Relaxed structures from a DFT study of atomic N adsorbed on bare Cu(111)

They can include metastable forms and reference structures, such as a clean host or a free molecule. Learned potentials proposed many of the starting structures, and made any amorphous part.

A slab (Cu64N), relaxed in rev-vdW-DF2 with the first 32 atoms held:
65
Lattice="10.204 0 0 -5.102 8.8369 0 0 0 23.3059" pbc="T T F"
Cu 0 1.473 5.066
Cu 2.551 1.473 5.066
Cu 5.102 1.473 5.066
Cu 7.653 1.473 5.066
Cu -1.276 3.682 5.066
Cu 1.276 3.682 5.066
Cu 3.826 3.682 5.066
Cu 6.378 3.682 5.066
Cu -2.551 5.891 5.066
Cu 0 5.891 5.066
Cu 2.551 5.891 5.066
Cu 5.102 5.891 5.066
Cu -3.826 8.1 5.066
Cu -1.276 8.1 5.066
Cu 1.276 8.1 5.066
Cu 3.826 8.1 5.066
Cu 1.276 0.737 7.15
Cu 3.826 0.737 7.15
Cu 6.378 0.737 7.15
Cu 8.928 0.737 7.15
Cu 0 2.946 7.15
Cu 2.551 2.946 7.15
Cu 5.102 2.946 7.15
Cu 7.653 2.946 7.15
Cu -1.276 5.155 7.15
Cu 1.276 5.155 7.15
Cu 3.826 5.155 7.15
Cu 6.378 5.155 7.15
Cu -2.551 7.364 7.15
Cu 0 7.364 7.15
Cu 2.552 7.364 7.15
Cu 5.102 7.364 7.15
Cu 2.523 0.013 9.215
Cu 5.077 0.014 9.197
Cu 7.618 0.016 9.199
Cu 10.177 0.012 9.212
Cu 1.245 2.227 9.212
Cu 3.801 2.226 9.215
Cu 6.344 2.233 9.228
Cu 8.894 2.227 9.21
Cu -0.032 4.439 9.21
Cu 2.527 4.434 9.212
Cu 5.082 4.438 9.237
Cu 7.617 4.439 9.228
Cu -1.313 6.644 9.227
Cu 1.245 6.649 9.199
Cu 3.811 6.636 9.233
Cu 6.351 6.636 9.237
Cu -0.042 1.495 11.277
Cu 2.509 1.496 11.272
Cu 5.054 1.471 11.259
Cu 7.616 1.473 11.262
Cu -1.287 3.688 11.255
Cu 1.234 3.707 11.277
Cu 3.752 3.681 11.266
Cu -0.019 5.921 11.262
Cu 2.487 5.921 11.266
Cu -1.298 8.142 11.259
Cu 1.236 8.122 11.274
Cu 3.768 8.14 11.266
Cu -3.865 8.165 11.267
Cu 6.327 3.613 11.367
Cu -2.516 5.968 11.365
Cu 4.994 5.952 11.376
N 6.349 5.171 12.331

A slab (Cu64N), relaxed in vdW-DF2 with the first 32 atoms held:
65
Lattice="10.6168 0 0 -5.3084 9.1944 0 0 0 24.2489" pbc="T T F"
Cu 0 1.533 5.271
Cu 2.655 1.533 5.271
Cu 5.308 1.533 5.271
Cu 7.963 1.533 5.271
Cu -1.327 3.831 5.271
Cu 1.327 3.831 5.271
Cu 3.981 3.831 5.271
Cu 6.636 3.831 5.271
Cu -2.655 6.13 5.271
Cu 0 6.13 5.271
Cu 2.655 6.13 5.271
Cu 5.308 6.13 5.271
Cu -3.981 8.428 5.271
Cu -1.327 8.428 5.271
Cu 1.327 8.428 5.271
Cu 3.981 8.428 5.271
Cu 1.327 0.766 7.439
Cu 3.981 0.766 7.439
Cu 6.636 0.766 7.439
Cu 9.289 0.766 7.439
Cu 0 3.065 7.439
Cu 2.655 3.065 7.439
Cu 5.308 3.065 7.439
Cu 7.963 3.065 7.439
Cu -1.327 5.363 7.439
Cu 1.327 5.363 7.439
Cu 3.981 5.363 7.439
Cu 6.636 5.363 7.439
Cu -2.655 7.662 7.439
Cu 0 7.662 7.439
Cu 2.655 7.662 7.439
Cu 5.308 7.662 7.439
Cu 2.634 0.009 9.582
Cu 5.289 0.011 9.563
Cu 7.931 0.013 9.564
Cu 10.595 0.009 9.577
Cu 1.303 2.312 9.578
Cu 3.964 2.311 9.582
Cu 6.607 2.325 9.609
Cu 9.259 2.312 9.576
Cu -0.027 4.617 9.576
Cu 2.636 4.611 9.577
Cu 5.297 4.613 9.608
Cu 7.932 4.615 9.598
Cu -1.365 6.906 9.607
Cu 1.301 6.916 9.564
Cu 3.979 6.897 9.618
Cu 6.616 6.899 9.608
Cu 5.267 1.519 11.718
Cu 7.934 1.523 11.725
Cu -0.037 1.551 11.737
Cu 2.62 1.551 11.727
Cu -1.311 3.821 11.697
Cu 3.891 3.812 11.711
Cu 1.292 3.853 11.737
Cu -0.006 6.157 11.725
Cu 2.592 6.157 11.727
Cu 1.297 8.445 11.74
Cu -4.011 8.515 11.712
Cu -1.337 8.47 11.717
Cu 3.926 8.468 11.727
Cu 6.582 3.721 11.863
Cu -2.586 6.229 11.861
Cu 5.179 6.203 11.872
N 6.617 5.373 12.741

A slab (Cu64N), relaxed in RPBE with the first 32 atoms held:
65
Lattice="10.3882 0 0 -5.1941 8.9965 0 0 0 23.7268" pbc="T T F"
Cu 0 1.5 5.158
Cu 2.598 1.5 5.158
Cu 5.194 1.5 5.158
Cu 7.792 1.5 5.158
Cu -1.299 3.749 5.158
Cu 1.299 3.749 5.158
Cu 3.895 3.749 5.158
Cu 6.493 3.749 5.158
Cu -2.598 5.998 5.158
Cu 0 5.998 5.158
Cu 2.598 5.998 5.158
Cu 5.194 5.998 5.158
Cu -3.895 8.247 5.158
Cu -1.299 8.247 5.158
Cu 1.299 8.247 5.158
Cu 3.895 8.247 5.158
Cu 1.299 0.75 7.279
Cu 3.895 0.75 7.279
Cu 6.493 0.75 7.279
Cu 9.089 0.75 7.279
Cu 0 2.999 7.279
Cu 2.598 2.999 7.279
Cu 5.194 2.999 7.279
Cu 7.792 2.999 7.279
Cu -1.299 5.248 7.279
Cu 1.299 5.248 7.279
Cu 3.895 5.248 7.279
Cu 6.493 5.248 7.279
Cu -2.598 7.497 7.279
Cu 0 7.497 7.279
Cu 2.598 7.497 7.279
Cu 5.194 7.497 7.279
Cu 2.569 0.013 9.379
Cu 5.167 0.015 9.361
Cu 7.755 0.017 9.363
Cu 10.361 0.013 9.376
Cu 1.268 2.267 9.375
Cu 3.87 2.267 9.379
Cu 6.458 2.277 9.396
Cu 9.055 2.268 9.373
Cu -0.034 4.519 9.373
Cu 2.572 4.514 9.376
Cu 5.173 4.518 9.399
Cu 7.755 4.519 9.39
Cu -1.34 6.763 9.395
Cu 1.267 6.77 9.363
Cu 3.881 6.755 9.4
Cu 6.465 6.757 9.399
Cu -0.043 1.522 11.472
Cu 2.555 1.522 11.468
Cu 5.147 1.5 11.456
Cu 7.751 1.503 11.458
Cu 3.816 3.746 11.462
Cu -1.306 3.752 11.451
Cu 1.257 3.774 11.472
Cu -0.023 6.029 11.458
Cu 2.534 6.029 11.461
Cu -3.934 8.316 11.463
Cu -1.323 8.286 11.455
Cu 1.258 8.269 11.469
Cu 3.837 8.285 11.461
Cu 6.442 3.694 11.575
Cu -2.575 6.067 11.573
Cu 5.094 6.054 11.584
N 6.46 5.266 12.551
